Relaxed crystal structures

FeVF6 (P4/mmm), relaxed in r2SCAN+U:
{"group": "P4/mmm", "cell": {"a": 3.864, "c": 7.719}, "sites": [["Fe", "1a", 0, 0, 0], ["V", "1b", 0, 0, 0.5], ["F", "2f", 0, 0.5, 0], ["F", "2e", 0, 0.5, 0.5], ["F", "2g", 0, 0, 0.2501]]}

FePdF6 (P4/mmm), relaxed in r2SCAN+U:
{"group": "P4/mmm", "cell": {"a": 3.939, "c": 7.798}, "sites": [["Fe", "1a", 0, 0, 0], ["Pd", "1b", 0, 0, 0.5], ["F", "2f", 0, 0.5, 0], ["F", "2e", 0, 0.5, 0.5], ["F", "2g", 0, 0, 0.2457]]}

CsFeF5 (P4/m), relaxed in r2SCAN+U:
{"group": "P4/m", "cell": {"a": 5.589, "c": 4.023}, "sites": [["Cs", "1d", 0.5, 0.5, 0.5], ["Fe", "1a", 0, 0, 0], ["F", "1b", 0, 0, 0.5], ["F", "4j", 0.2736, 0.1605, 0]]}
